Relaxed structures from a DFT study of these cases:
- Ru (P63/mmc)
- pseudomorphic Ru on Ag(100)

They can include metastable forms and reference structures, such as a clean host or a free molecule. Learned potentials proposed many of the starting structures, and made any amorphous part.

Whole layers (Ag9Ru, net moment 2.3 μB), relaxed in r2SCAN+rVV10 with the first 2 atoms held:
10
Lattice="2.8829 0 0 0 2.8829 0 0 0 38.3" pbc="T T F"
Ag 0 0 2
Ag 1.441 1.441 4.039
Ag 0 0 6.086
Ag 1.441 1.441 8.132
Ag 0 0 10.174
Ag 1.441 1.441 12.216
Ag 0 0 14.257
Ag 1.441 1.441 16.298
Ag 0 0 18.337
Ru 1.441 1.441 20.293

Whole layers (Ag9Ru, net moment 1.9 μB), relaxed in PBEsol with the first 2 atoms held:
10
Lattice="2.8668 0 0 0 2.8668 0 0 0 38.0859" pbc="T T F"
Ag 0 0 1.989
Ag 1.433 1.433 4.016
Ag 0 0 6.049
Ag 1.433 1.433 8.082
Ag 0 0 10.112
Ag 1.433 1.433 12.142
Ag 0 0 14.171
Ag 1.433 1.433 16.197
Ag 0 0 18.224
Ru 1.433 1.433 20.134

Whole layers (Ag9Ru, net moment 2 μB), relaxed in rev-vdW-DF2 with the first 2 atoms held:
10
Lattice="2.9051 0 0 0 2.9051 0 0 0 38.5961" pbc="T T F"
Ag 0 0 2.015
Ag 1.453 1.453 4.07
Ag 0 0 6.13
Ag 1.453 1.453 8.191
Ag 0 0 10.248
Ag 1.453 1.453 12.305
Ag 0 0 14.361
Ag 1.453 1.453 16.414
Ag 0 0 18.465
Ru 1.453 1.453 20.399

Whole layers (Ag9Ru, net moment 2.2 μB), relaxed in RPBE with the first 2 atoms held:
10
Lattice="2.9775 0 0 0 2.9775 0 0 0 39.5578" pbc="T T F"
Ag 0 0 2.066
Ag 1.489 1.489 4.171
Ag 0 0 6.283
Ag 1.489 1.489 8.396
Ag 0 0 10.504
Ag 1.489 1.489 12.613
Ag 0 0 14.721
Ag 1.489 1.489 16.828
Ag 0 0 18.931
Ru 1.489 1.489 20.874

Whole layers (Ag9Ru2, net moment 1.4 μB), relaxed in r2SCAN+rVV10 with the first 2 atoms held:
11
Lattice="2.8829 0 0 0 2.8829 0 0 0 38.3" pbc="T T F"
Ag 0 0 2
Ag 1.441 1.441 4.039
Ag 0 0 6.088
Ag 1.442 1.442 8.135
Ag 0 0 10.179
Ag 1.442 1.442 12.224
Ag 0.001 0.001 14.267
Ag 1.442 1.442 16.307
Ag 0.001 0.001 18.336
Ru 1.442 1.442 20.406
Ru 0.001 0.001 21.86

Whole layers (Ag9Ru2, net moment 0.7 μB), relaxed in PBEsol with the first 2 atoms held:
11
Lattice="2.8668 0 0 0 2.8668 0 0 0 38.0859" pbc="T T F"
Ag 0 0 1.989
Ag 1.433 1.433 4.016
Ag 0 0 6.049
Ag 1.433 1.433 8.081
Ag 0 0 10.112
Ag 1.433 1.433 12.143
Ag 0 0 14.172
Ag 1.433 1.433 16.2
Ag 0 0 18.22
Ru 1.433 1.433 20.275
Ru 0 0 21.733

Whole layers (Ag9Ru2, net moment 0.8 μB), relaxed in rev-vdW-DF2 with the first 2 atoms held:
11
Lattice="2.9051 0 0 0 2.9051 0 0 0 38.5961" pbc="T T F"
Ag 0 0 2.015
Ag 1.453 1.453 4.07
Ag 0 0 6.134
Ag 1.453 1.453 8.198
Ag 0 0 10.26
Ag 1.453 1.453 12.321
Ag 0 0 14.38
Ag 1.453 1.453 16.438
Ag 0 0 18.484
Ru 1.453 1.453 20.559
Ru 0 0 22.007

Whole layers (Ag9Ru2, net moment 1.2 μB), relaxed in RPBE with the first 2 atoms held:
11
Lattice="2.9775 0 0 0 2.9775 0 0 0 39.5578" pbc="T T F"
Ag 0 0 2.066
Ag 1.489 1.489 4.171
Ag 0 0 6.285
Ag 1.489 1.489 8.399
Ag 0 0 10.511
Ag 1.489 1.489 12.622
Ag 0 0 14.733
Ag 1.489 1.489 16.842
Ag 0 0 18.94
Ru 1.489 1.489 21.052
Ru 0 0 22.451

Whole layers (Ag9Ru3, net moment 2.8 μB), relaxed in r2SCAN+rVV10 with the first 2 atoms held:
12
Lattice="2.8829 0 0 0 2.8829 0 0 0 38.3" pbc="T T F"
Ag 0 0 2
Ag 1.441 1.441 4.039
Ag 2.882 2.882 6.087
Ag 1.44 1.44 8.134
Ag 2.88 2.88 10.178
Ag 1.438 1.438 12.22
Ag 2.878 2.878 14.264
Ag 1.436 1.436 16.302
Ag 2.877 2.877 18.324
Ru 1.436 1.436 20.326
Ru 2.877 2.877 21.98
Ru 1.436 1.436 23.662

Whole layers (Ag9Ru3, net moment 0.6 μB), relaxed in PBEsol with the first 2 atoms held:
12
Lattice="2.8668 0 0 0 2.8668 0 0 0 38.0859" pbc="T T F"
Ag 0 0 1.989
Ag 1.433 1.433 4.016
Ag 0 0 6.05
Ag 1.433 1.433 8.084
Ag 0 0 10.116
Ag 1.433 1.433 12.147
Ag 0 0 14.179
Ag 1.433 1.433 16.205
Ag 0 0 18.218
Ru 1.433 1.433 20.189
Ru 0 0 21.878
Ru 1.433 1.433 23.53

Whole layers (Ag9Ru3, net moment 0.8 μB), relaxed in rev-vdW-DF2 with the first 2 atoms held:
12
Lattice="2.9051 0 0 0 2.9051 0 0 0 38.5961" pbc="T T F"
Ag 0 0 2.015
Ag 1.453 1.453 4.07
Ag 0 0 6.132
Ag 1.453 1.453 8.194
Ag 0 0 10.254
Ag 1.453 1.453 12.313
Ag 0 0 14.373
Ag 1.453 1.453 16.426
Ag 0.001 0.001 18.464
Ru 1.453 1.453 20.453
Ru 0.001 0.001 22.134
Ru 1.454 1.454 23.788

Whole layers (Ag9Ru3, net moment 1.7 μB), relaxed in RPBE with the first 2 atoms held:
12
Lattice="2.9775 0 0 0 2.9775 0 0 0 39.5578" pbc="T T F"
Ag 0 0 2.066
Ag 1.489 1.489 4.171
Ag 0 0 6.285
Ag 1.489 1.489 8.399
Ag 0 0 10.51
Ag 1.489 1.489 12.621
Ag 0 0 14.734
Ag 1.489 1.489 16.84
Ag 0 0 18.925
Ru 1.489 1.489 20.944
Ru 0 0 22.575
Ru 1.489 1.489 24.189

Whole layers (Ag9Ru, net moment 1.8 μB), relaxed in r2SCAN+rVV10 with the first 2 atoms held:
10
Lattice="2.8829 0 0 0 2.8829 0 0 0 38.3" pbc="T T F"
Ag 0 0 2
Ag 1.441 1.441 4.039
Ag 0 0 6.087
Ag 1.441 1.441 8.135
Ag 0 0 10.18
Ag 1.441 1.441 12.222
Ag 0 0 14.263
Ag 1.441 1.441 16.297
Ru 0 0 18.272
Ag 1.441 1.441 20.194

Whole layers (Ag9Ru, net moment 1.3 μB), relaxed in PBEsol with the first 2 atoms held:
10
Lattice="2.8668 0 0 0 2.8668 0 0 0 38.0859" pbc="T T F"
Ag 0 0 1.989
Ag 1.433 1.433 4.016
Ag 0 0 6.05
Ag 1.433 1.433 8.086
Ag 0 0 10.118
Ag 1.433 1.433 12.148
Ag 0 0 14.177
Ag 1.433 1.433 16.202
Ru 0 0 18.137
Ag 1.433 1.433 20.02

Whole layers (Ag9Ru, net moment 1.5 μB), relaxed in rev-vdW-DF2 with the first 2 atoms held:
10
Lattice="2.9051 0 0 0 2.9051 0 0 0 38.5961" pbc="T T F"
Ag 0 0 2.015
Ag 1.453 1.453 4.07
Ag 0 0 6.132
Ag 1.453 1.453 8.195
Ag 0 0 10.254
Ag 1.453 1.453 12.312
Ag 0 0 14.37
Ag 1.453 1.453 16.418
Ru 0 0 18.372
Ag 1.453 1.453 20.279

Whole layers (Ag9Ru, net moment 1.7 μB), relaxed in RPBE with the first 2 atoms held:
10
Lattice="2.9775 0 0 0 2.9775 0 0 0 39.5578" pbc="T T F"
Ag 0 0 2.066
Ag 1.489 1.489 4.171
Ag 0 0 6.285
Ag 1.489 1.489 8.402
Ag 0 0 10.514
Ag 1.489 1.489 12.625
Ag 0 0 14.735
Ag 1.489 1.489 16.835
Ru 0 0 18.809
Ag 1.489 1.489 20.726
